Relaxed crystal structures

AgCuGa2Se4 (I-4), relaxed in r2SCAN:
{"group": "I-4", "cell": {"a": 5.785, "c": 11.144}, "sites": [["Ag", "2a", 0, 0, 0], ["Cu", "2c", 0, 0.5, 0.25], ["Ga", "2b", 0, 0, 0.5], ["Ga", "2d", 0, 0.5, 0.75], ["Se", "8g", 0.2352, 0.2361, 0.3682]]}

Ag2GaAlS4 (I-4), relaxed in r2SCAN:
{"group": "I-4", "cell": {"a": 5.745, "c": 10.36}, "sites": [["Ag", "2a", 0, 0, 0], ["Ag", "2c", 0, 0.5, 0.25], ["Ga", "2b", 0, 0, 0.5], ["Al", "2d", 0, 0.5, 0.75], ["S", "8g", 0.2078, 0.2514, 0.6262]]}

Ag2GaAlS4 (I-4), relaxed in HSEsol:
{"group": "I-4", "cell": {"a": 5.671, "c": 10.361}, "sites": [["Ag", "2a", 0, 0, 0], ["Ag", "2c", 0, 0.5, 0.25], ["Ga", "2b", 0, 0, 0.5], ["Al", "2d", 0, 0.5, 0.75], ["S", "8g", 0.2104, 0.2511, 0.626]]}

Cu2GaAlSe4 (I-4), relaxed in r2SCAN:
{"group": "I-4", "cell": {"a": 5.603, "c": 11.068}, "sites": [["Cu", "2a", 0, 0, 0], ["Cu", "2c", 0, 0.5, 0.25], ["Ga", "2b", 0, 0, 0.5], ["Al", "2d", 0, 0.5, 0.75], ["Se", "8g", 0.2483, 0.2494, 0.8741]]}

Ag2InGaSe4 (I-4), relaxed in r2SCAN:
{"group": "I-4", "cell": {"a": 6.079, "c": 11.449}, "sites": [["Ag", "2a", 0, 0, 0], ["Ag", "2c", 0, 0.5, 0.25], ["In", "2b", 0, 0, 0.5], ["Ga", "2d", 0, 0.5, 0.75], ["Se", "8g", 0.2304, 0.2642, 0.6311]]}

Ag2InGaS4 (I-4), relaxed in r2SCAN:
{"group": "I-4", "cell": {"a": 5.823, "c": 10.873}, "sites": [["Ag", "2a", 0, 0, 0], ["Ag", "2c", 0, 0.5, 0.25], ["In", "2b", 0, 0, 0.5], ["Ga", "2d", 0, 0.5, 0.75], ["S", "8g", 0.2244, 0.2653, 0.6316]]}

Cu2GaBSe4 (I-4), relaxed in r2SCAN:
{"group": "I-4", "cell": {"a": 5.434, "c": 10.452}, "sites": [["Cu", "2a", 0, 0, 0], ["Cu", "2c", 0, 0.5, 0.25], ["Ga", "2b", 0, 0, 0.5], ["B", "2d", 0, 0.5, 0.75], ["Se", "8g", 0.2204, 0.2728, 0.8635]]}

Cu2GaAlS4 (I-4), relaxed in r2SCAN:
{"group": "I-4", "cell": {"a": 5.308, "c": 10.49}, "sites": [["Cu", "2a", 0, 0, 0], ["Cu", "2c", 0, 0.5, 0.25], ["Ga", "2b", 0, 0, 0.5], ["Al", "2d", 0, 0.5, 0.75], ["S", "8g", 0.2466, 0.2521, 0.626]]}

Cu2InGaTe4 (I-4), relaxed in r2SCAN:
{"group": "I-4", "cell": {"a": 6.13, "c": 12.267}, "sites": [["Cu", "2a", 0, 0, 0], ["Cu", "2c", 0, 0.5, 0.25], ["In", "2b", 0, 0, 0.5], ["Ga", "2d", 0, 0.5, 0.75], ["Te", "8g", 0.228, 0.2378, 0.1298]]}

AgCuInGaTe4 (I-4), relaxed in r2SCAN:
{"group": "I-4", "cell": {"a": 6.292, "c": 12.325}, "sites": [["Ag", "2a", 0, 0, 0], ["Cu", "2c", 0, 0.5, 0.25], ["In", "2d", 0, 0.5, 0.75], ["Ga", "2b", 0, 0, 0.5], ["Te", "8g", 0.2241, 0.2573, 0.3744]]}

Ag2InGaTe4 (I-4), relaxed in r2SCAN:
{"group": "I-4", "cell": {"a": 6.439, "c": 12.497}, "sites": [["Ag", "2a", 0, 0, 0], ["Ag", "2c", 0, 0.5, 0.25], ["In", "2b", 0, 0, 0.5], ["Ga", "2d", 0, 0.5, 0.75], ["Te", "8g", 0.2373, 0.2583, 0.8697]]}
